Relaxed structures from a DFT study of these cases:
- the etch step (*Si)2(*SiCl)GeCl + Cl2(g) → (*Si)(*SiCl)GeCl2 + *SiCl (Cl2 breaking the Ge-Si back bond; Ge in place of the reacting Si atom) on Si(100)-(2×1), with one Cl on each dimer atom
- the etch step Cl2(g) → Cl (held as an anion, near the surface but with no covalent bond to it) + Cl (on a further Si and a further Si), with the surface's Si-Si parted (the first reaction of Cl2 near the Ge-Si back bond of (*Si)2(*SiCl)GeCl; Ge in place of the reacting Si atom) on Si(100)-(2×1), with one Cl on each dimer atom

They can include metastable forms and reference structures, such as a clean host or a free molecule. Learned potentials proposed many of the starting structures, and made any amorphous part.

A slab (Cl10GeH16Si55), relaxed in r2SCAN+rVV10 with the first 32 atoms held:
82
Lattice="10.8715 0 0 0 10.8715 0 0 0 27.5" pbc="T T F"
H 0.805 0.805 6.004
H 6.24 0.804 6
H 1.913 1.913 6.004
H 7.35 1.914 6
H 3.523 3.523 6.004
H 8.958 3.522 6
H 4.63 4.63 6.004
H 10.068 4.632 6
H 0.804 6.24 6
H 6.241 6.241 6.004
H 1.914 7.35 6
H 7.348 7.348 6.004
H 3.522 8.958 6
H 8.959 8.959 6.004
H 4.632 10.068 6
H 10.066 10.066 6.004
Si 0 0 6.927
Si 5.436 0 6.927
Si 2.718 2.718 6.927
Si 8.154 2.718 6.927
Si 0 5.436 6.927
Si 5.436 5.436 6.927
Si 2.718 8.154 6.927
Si 8.154 8.154 6.927
Si 4.077 1.359 8.286
Si 9.513 1.359 8.286
Si 1.359 4.077 8.286
Si 6.795 4.077 8.286
Si 4.077 6.795 8.286
Si 9.513 6.795 8.286
Si 1.359 9.513 8.286
Si 6.795 9.513 8.286
Si 8.131 0.022 9.643
Si 5.455 2.699 9.645
Si 10.851 2.739 9.642
Si 8.175 5.414 9.641
Si 2.697 5.457 9.644
Si 0.023 8.131 9.643
Si 5.415 8.173 9.642
Si 2.74 10.851 9.641
Si 1.361 1.36 10.923
Si 4.075 4.08 10.93
Si 6.796 6.793 10.923
Si 9.513 9.511 10.92
Si 6.793 1.36 11.077
Si 9.512 4.077 11.073
Si 1.36 6.792 11.079
Si 4.077 9.512 11.072
Si 0 -0.001 12.24
Si 8.154 8.153 12.243
Si 2.715 2.719 12.252
Si 5.437 5.438 12.252
Si 8.155 2.72 12.471
Si 10.864 5.437 12.473
Si 2.717 8.159 12.47
Si 5.435 10.869 12.471
Si 9.572 1.287 13.717
Si 4.01 1.416 13.726
Si 1.388 3.99 13.724
Si 6.738 4.145 13.73
Si 4.161 6.761 13.722
Si 9.445 6.863 13.726
Si 6.863 9.449 13.721
Si 1.292 9.578 13.721
Si 2.213 0.497 14.94
Si 0.49 2.193 14.941
Ge 3.234 4.917 14.941
Si 7.654 5.943 14.949
Si 5.951 7.662 14.947
Si 10.368 8.66 14.935
Si 8.656 10.367 14.933
Si 4.974 3.179 14.95
Cl 2.711 0.001 16.873
Cl 5.471 2.682 16.879
Cl 10.87 2.688 16.872
Cl 8.156 5.452 16.881
Cl 5.451 8.164 16.876
Cl 10.865 8.17 16.867
Cl 8.162 10.865 16.867
Cl 2.767 5.452 16.998
Cl 0.368 5.42 19.076
Cl 9.699 5.571 20.339

A slab (Cl10GeH16Si55), relaxed in r2SCAN+rVV10 with the first 32 atoms held:
82
Lattice="10.8715 0 0 0 10.8715 0 0 0 27.5" pbc="T T F"
H 0.805 0.805 6.004
H 6.24 0.804 6
H 1.913 1.913 6.004
H 7.35 1.914 6
H 3.523 3.523 6.004
H 8.958 3.522 6
H 4.63 4.63 6.004
H 10.068 4.632 6
H 0.804 6.24 6
H 6.241 6.241 6.004
H 1.914 7.35 6
H 7.348 7.348 6.004
H 3.522 8.958 6
H 8.959 8.959 6.004
H 4.632 10.068 6
H 10.066 10.066 6.004
Si 0 0 6.927
Si 5.436 0 6.927
Si 2.718 2.718 6.927
Si 8.154 2.718 6.927
Si 0 5.436 6.927
Si 5.436 5.436 6.927
Si 2.718 8.154 6.927
Si 8.154 8.154 6.927
Si 4.077 1.359 8.286
Si 9.513 1.359 8.286
Si 1.359 4.077 8.286
Si 6.795 4.077 8.286
Si 4.077 6.795 8.286
Si 9.513 6.795 8.286
Si 1.359 9.513 8.286
Si 6.795 9.513 8.286
Si 8.131 0.022 9.643
Si 5.455 2.698 9.645
Si 10.852 2.739 9.642
Si 8.175 5.414 9.64
Si 2.697 5.457 9.644
Si 0.022 8.131 9.643
Si 5.415 8.174 9.642
Si 2.739 10.851 9.64
Si 1.361 1.359 10.922
Si 4.075 4.079 10.929
Si 6.797 6.794 10.923
Si 9.513 9.513 10.921
Si 6.793 1.36 11.077
Si 9.512 4.077 11.073
Si 1.36 6.793 11.079
Si 4.076 9.513 11.072
Si 0 0.001 12.242
Si 5.437 5.439 12.25
Si 8.154 8.155 12.243
Si 2.715 2.718 12.251
Si 8.156 2.72 12.47
Si 10.865 5.438 12.472
Si 2.716 8.16 12.471
Si 5.434 10.868 12.471
Si 9.572 1.289 13.72
Si 4.009 1.415 13.728
Si 1.389 3.99 13.722
Si 6.737 4.144 13.728
Si 4.162 6.762 13.721
Si 9.445 6.863 13.726
Si 6.862 9.45 13.721
Si 1.29 9.58 13.724
Si 2.211 0.499 14.943
Si 0.49 2.199 14.945
Si 4.972 3.18 14.949
Ge 3.234 4.918 14.939
Si 7.653 5.941 14.944
Si 5.952 7.661 14.947
Si 10.364 8.662 14.938
Si 8.654 10.37 14.932
Cl 2.711 0.001 16.876
Cl 5.468 2.687 16.879
Cl 10.87 2.704 16.875
Cl 8.157 5.449 16.875
Cl 5.454 8.159 16.878
Cl 10.853 8.177 16.873
Cl 8.161 10.867 16.867
Cl 2.748 5.452 16.988
Cl 0.279 5.471 19.141
Cl 9.569 6.1 20.182

A slab (Cl10GeH16Si55), relaxed in r2SCAN+rVV10 with the first 32 atoms held:
82
Lattice="10.8715 0 0 0 10.8715 0 0 0 27.5" pbc="T T F"
H 0.805 0.805 6.004
H 6.24 0.804 6
H 1.913 1.913 6.004
H 7.35 1.914 6
H 3.523 3.523 6.004
H 8.958 3.522 6
H 4.63 4.63 6.004
H 10.068 4.632 6
H 0.804 6.24 6
H 6.241 6.241 6.004
H 1.914 7.35 6
H 7.348 7.348 6.004
H 3.522 8.958 6
H 8.959 8.959 6.004
H 4.632 10.068 6
H 10.066 10.066 6.004
Si 0 0 6.927
Si 5.436 0 6.927
Si 2.718 2.718 6.927
Si 8.154 2.718 6.927
Si 0 5.436 6.927
Si 5.436 5.436 6.927
Si 2.718 8.154 6.927
Si 8.154 8.154 6.927
Si 4.077 1.359 8.286
Si 9.513 1.359 8.286
Si 1.359 4.077 8.286
Si 6.795 4.077 8.286
Si 4.077 6.795 8.286
Si 9.513 6.795 8.286
Si 1.359 9.513 8.286
Si 6.795 9.513 8.286
Si 2.72 0.025 9.61
Si 8.125 0.023 9.637
Si 10.853 2.747 9.645
Si 0.035 8.108 9.639
Si 5.436 8.144 9.617
Si 5.448 2.708 9.656
Si 2.699 5.445 9.652
Si 8.168 5.414 9.69
Si 1.352 1.379 10.942
Si 9.498 9.478 10.88
Si 4.12 9.566 10.925
Si 4.044 4.056 10.97
Si 6.724 6.755 10.999
Si 6.805 1.382 11.075
Si 9.571 4.088 11.119
Si 1.382 6.781 11.094
Si 8.176 8.104 12.224
Si 10.823 10.868 12.184
Si 2.736 2.675 12.334
Si 2.748 8.301 12.292
Si 5.295 5.423 12.39
Si 5.47 10.806 12.398
Si 8.156 2.754 12.475
Si 0.105 5.396 12.586
Si 1.263 9.575 13.612
Si 4.012 1.23 13.697
Si 9.558 1.27 13.678
Si 9.438 6.797 13.722
Si 4.116 7.065 13.716
Si 6.93 9.451 13.676
Si 6.707 4.133 13.771
Si 1.521 3.918 13.937
Si 10.391 8.604 14.853
Si 8.725 10.326 14.918
Si 2.169 0.389 14.958
Si 0.432 2.12 14.968
Si 5.231 2.751 14.956
Si 7.619 5.952 14.99
Cl 2.471 6.864 15.038
Si 5.994 7.752 14.966
Ge 3.354 3.989 15.733
Cl 6.137 1.944 16.604
Cl 10.347 2.679 16.709
Cl 10.85 8.09 16.796
Cl 5.608 8.52 16.828
Cl 2.675 10.456 16.777
Cl 4.502 5.461 16.902
Cl 8.133 5.526 16.931
Cl 8.453 10.597 16.936
Cl 2.626 2.877 17.443

A slab (Cl10GeH16Si55), relaxed in r2SCAN+rVV10 with the first 32 atoms held:
82
Lattice="10.8715 0 0 0 10.8715 0 0 0 27.5" pbc="T T F"
H 0.805 0.805 6.004
H 6.24 0.804 6
H 1.913 1.913 6.004
H 7.35 1.914 6
H 3.523 3.523 6.004
H 8.958 3.522 6
H 4.63 4.63 6.004
H 10.068 4.632 6
H 0.804 6.24 6
H 6.241 6.241 6.004
H 1.914 7.35 6
H 7.348 7.348 6.004
H 3.522 8.958 6
H 8.959 8.959 6.004
H 4.632 10.068 6
H 10.066 10.066 6.004
Si 0 0 6.927
Si 5.436 0 6.927
Si 2.718 2.718 6.927
Si 8.154 2.718 6.927
Si 0 5.436 6.927
Si 5.436 5.436 6.927
Si 2.718 8.154 6.927
Si 8.154 8.154 6.927
Si 4.077 1.359 8.286
Si 9.513 1.359 8.286
Si 1.359 4.077 8.286
Si 6.795 4.077 8.286
Si 4.077 6.795 8.286
Si 9.513 6.795 8.286
Si 1.359 9.513 8.286
Si 6.795 9.513 8.286
Si 8.133 0.021 9.644
Si 5.455 2.698 9.644
Si 10.852 2.739 9.643
Si 8.175 5.414 9.641
Si 2.696 5.457 9.643
Si 0.022 8.13 9.643
Si 5.415 8.174 9.642
Si 2.739 10.85 9.642
Si 1.359 1.356 10.925
Si 4.074 4.079 10.93
Si 6.799 6.796 10.921
Si 9.512 9.512 10.922
Si 6.791 1.359 11.077
Si 9.515 4.076 11.072
Si 1.359 6.795 11.078
Si 4.079 9.513 11.073
Si 5.439 5.441 12.245
Si 8.152 8.156 12.246
Si -0.001 10.869 12.244
Si 2.714 2.719 12.25
Si 8.154 2.719 12.467
Si 10.866 5.438 12.474
Si 2.716 8.159 12.472
Si 5.432 10.869 12.472
Si 9.569 1.286 13.719
Si 4.007 1.416 13.728
Si 1.391 3.992 13.725
Si 6.739 4.148 13.72
Si 4.161 6.759 13.72
Si 9.444 6.861 13.727
Si 6.863 9.453 13.728
Si 1.293 9.581 13.729
Si 0.479 2.204 14.942
Si 4.986 3.173 14.947
Ge 3.24 4.912 14.944
Si 7.65 5.944 14.946
Si 5.948 7.664 14.947
Si 10.369 8.656 14.938
Si 8.657 10.366 14.942
Si 2.207 0.506 14.952
Cl 5.547 2.648 16.847
Cl 2.701 0.021 16.887
Cl 10.814 2.713 16.858
Cl 8.14 5.455 16.882
Cl 5.443 8.159 16.878
Cl 10.861 8.166 16.872
Cl 8.182 10.838 16.887
Cl 2.712 5.489 16.977
Cl 2.788 3.178 19.039
Cl 2.788 1.629 20.308

A slab (Cl10GeH16Si55), relaxed in r2SCAN+rVV10 with the first 32 atoms held:
82
Lattice="10.8715 0 0 0 10.8715 0 0 0 27.5" pbc="T T F"
H 0.805 0.805 6.004
H 6.24 0.804 6
H 1.913 1.913 6.004
H 7.35 1.914 6
H 3.523 3.523 6.004
H 8.958 3.522 6
H 4.63 4.63 6.004
H 10.068 4.632 6
H 0.804 6.24 6
H 6.241 6.241 6.004
H 1.914 7.35 6
H 7.348 7.348 6.004
H 3.522 8.958 6
H 8.959 8.959 6.004
H 4.632 10.068 6
H 10.066 10.066 6.004
Si 0 0 6.927
Si 5.436 0 6.927
Si 2.718 2.718 6.927
Si 8.154 2.718 6.927
Si 0 5.436 6.927
Si 5.436 5.436 6.927
Si 2.718 8.154 6.927
Si 8.154 8.154 6.927
Si 4.077 1.359 8.286
Si 9.513 1.359 8.286
Si 1.359 4.077 8.286
Si 6.795 4.077 8.286
Si 4.077 6.795 8.286
Si 9.513 6.795 8.286
Si 1.359 9.513 8.286
Si 6.795 9.513 8.286
Si 8.131 0.022 9.643
Si 5.455 2.699 9.645
Si 10.852 2.739 9.642
Si 8.175 5.414 9.641
Si 2.696 5.457 9.643
Si 0.023 8.132 9.643
Si 5.415 8.173 9.643
Si 2.74 10.85 9.641
Si 1.361 1.357 10.922
Si 4.075 4.08 10.928
Si 6.796 6.793 10.923
Si 9.513 9.513 10.921
Si 6.793 1.36 11.077
Si 9.512 4.076 11.072
Si 1.36 6.794 11.078
Si 4.077 9.513 11.073
Si 0 0 12.244
Si 2.715 2.717 12.249
Si 8.155 8.154 12.243
Si 5.436 5.439 12.251
Si 8.155 2.719 12.472
Si 10.865 5.437 12.47
Si 2.717 8.16 12.472
Si 5.435 10.87 12.471
Si 9.573 1.29 13.723
Si 4.009 1.417 13.726
Si 1.392 3.992 13.719
Si 6.736 4.144 13.728
Si 4.162 6.762 13.722
Si 9.447 6.861 13.725
Si 6.865 9.451 13.721
Si 1.292 9.58 13.725
Si 2.211 0.502 14.943
Si 0.49 2.203 14.945
Si 4.971 3.181 14.95
Ge 3.232 4.92 14.941
Si 7.653 5.942 14.943
Si 5.953 7.663 14.945
Si 10.369 8.657 14.938
Si 8.658 10.366 14.936
Cl 2.713 0.01 16.874
Cl 5.471 2.679 16.877
Cl 10.868 2.705 16.876
Cl 8.151 5.445 16.876
Cl 5.456 8.162 16.875
Cl 10.865 8.169 16.874
Cl 8.163 10.861 16.871
Cl 2.714 5.424 16.985
Cl 2.796 8.118 19.317
Cl 3.999 9.557 19.984

A slab (Cl10GeH16Si55), relaxed in r2SCAN+rVV10 with the first 32 atoms held:
82
Lattice="10.8715 0 0 0 10.8715 0 0 0 27.5" pbc="T T F"
H 0.805 0.805 6.004
H 6.24 0.804 6
H 1.913 1.913 6.004
H 7.35 1.914 6
H 3.523 3.523 6.004
H 8.958 3.522 6
H 4.63 4.63 6.004
H 10.068 4.632 6
H 0.804 6.24 6
H 6.241 6.241 6.004
H 1.914 7.35 6
H 7.348 7.348 6.004
H 3.522 8.958 6
H 8.959 8.959 6.004
H 4.632 10.068 6
H 10.066 10.066 6.004
Si 0 0 6.927
Si 5.436 0 6.927
Si 2.718 2.718 6.927
Si 8.154 2.718 6.927
Si 0 5.436 6.927
Si 5.436 5.436 6.927
Si 2.718 8.154 6.927
Si 8.154 8.154 6.927
Si 4.077 1.359 8.286
Si 9.513 1.359 8.286
Si 1.359 4.077 8.286
Si 6.795 4.077 8.286
Si 4.077 6.795 8.286
Si 9.513 6.795 8.286
Si 1.359 9.513 8.286
Si 6.795 9.513 8.286
Si 8.131 0.022 9.643
Si 5.455 2.699 9.645
Si 10.852 2.738 9.642
Si 8.175 5.414 9.641
Si 2.697 5.457 9.644
Si 0.023 8.131 9.643
Si 5.414 8.174 9.642
Si 2.74 10.85 9.641
Si 1.36 1.357 10.923
Si 4.074 4.078 10.929
Si 6.794 6.793 10.923
Si 9.514 9.512 10.92
Si 6.793 1.36 11.077
Si 9.512 4.076 11.072
Si 1.361 6.794 11.079
Si 4.077 9.513 11.073
Si 0 -0.001 12.243
Si 8.154 8.154 12.24
Si 2.715 2.715 12.251
Si 5.434 5.438 12.251
Si 8.156 2.719 12.47
Si 10.866 5.437 12.47
Si 2.716 8.162 12.473
Si 5.433 10.87 12.472
Si 9.574 1.291 13.721
Si 4.007 1.415 13.731
Si 1.393 3.992 13.719
Si 6.737 4.143 13.726
Si 4.163 6.765 13.723
Si 9.446 6.862 13.721
Si 6.866 9.453 13.718
Si 1.291 9.581 13.727
Si 0.49 2.204 14.946
Si 4.974 3.18 14.95
Ge 3.236 4.92 14.939
Si 7.656 5.941 14.94
Si 5.959 7.664 14.941
Si 10.365 8.657 14.936
Si 8.658 10.369 14.934
Si 2.209 0.5 14.951
Cl 5.472 2.681 16.877
Cl 10.853 2.716 16.87
Cl 8.151 5.444 16.873
Cl 5.461 8.155 16.872
Cl 10.853 8.161 16.869
Cl 2.7 10.867 16.884
Cl 8.163 10.86 16.869
Cl 2.699 5.388 16.994
Cl 2.751 7.765 19.075
Cl 2.562 9.262 20.384

A slab (Cl10GeH16Si55), relaxed in r2SCAN+rVV10 with the first 32 atoms held:
82
Lattice="10.8715 0 0 0 10.8715 0 0 0 27.5" pbc="T T F"
H 0.805 0.805 6.004
H 6.24 0.804 6
H 1.913 1.913 6.004
H 7.35 1.914 6
H 3.523 3.523 6.004
H 8.958 3.522 6
H 4.63 4.63 6.004
H 10.068 4.632 6
H 0.804 6.24 6
H 6.241 6.241 6.004
H 1.914 7.35 6
H 7.348 7.348 6.004
H 3.522 8.958 6
H 8.959 8.959 6.004
H 4.632 10.068 6
H 10.066 10.066 6.004
Si 0 0 6.927
Si 5.436 0 6.927
Si 2.718 2.718 6.927
Si 8.154 2.718 6.927
Si 0 5.436 6.927
Si 5.436 5.436 6.927
Si 2.718 8.154 6.927
Si 8.154 8.154 6.927
Si 4.077 1.359 8.286
Si 9.513 1.359 8.286
Si 1.359 4.077 8.286
Si 6.795 4.077 8.286
Si 4.077 6.795 8.286
Si 9.513 6.795 8.286
Si 1.359 9.513 8.286
Si 6.795 9.513 8.286
Si 2.72 0.025 9.61
Si 8.126 0.023 9.637
Si 10.853 2.748 9.645
Si 0.035 8.108 9.638
Si 5.436 8.143 9.617
Si 5.448 2.709 9.656
Si 2.699 5.445 9.652
Si 8.168 5.414 9.69
Si 1.352 1.379 10.942
Si 9.498 9.478 10.88
Si 4.119 9.566 10.925
Si 4.044 4.056 10.97
Si 6.724 6.755 10.999
Si 6.805 1.382 11.075
Si 9.571 4.089 11.119
Si 1.382 6.781 11.094
Si 8.176 8.104 12.224
Si 10.823 10.868 12.184
Si 2.735 2.675 12.334
Si 2.747 8.301 12.292
Si 5.295 5.423 12.391
Si 5.47 10.806 12.397
Si 8.156 2.754 12.475
Si 0.105 5.397 12.586
Si 1.263 9.575 13.612
Si 4.012 1.229 13.696
Si 9.558 1.27 13.678
Si 9.438 6.797 13.722
Si 4.115 7.065 13.716
Si 6.931 9.451 13.676
Si 6.707 4.133 13.772
Si 1.521 3.919 13.936
Si 10.39 8.604 14.854
Si 8.725 10.327 14.918
Si 2.169 0.39 14.958
Si 0.432 2.12 14.968
Si 5.23 2.75 14.957
Si 7.619 5.952 14.991
Cl 2.471 6.865 15.039
Si 5.994 7.752 14.966
Ge 3.355 3.99 15.732
Cl 6.134 1.943 16.605
Cl 10.347 2.678 16.708
Cl 10.851 8.09 16.796
Cl 5.606 8.521 16.827
Cl 2.674 10.459 16.778
Cl 4.508 5.462 16.897
Cl 8.134 5.527 16.931
Cl 8.454 10.597 16.937
Cl 2.626 2.884 17.445
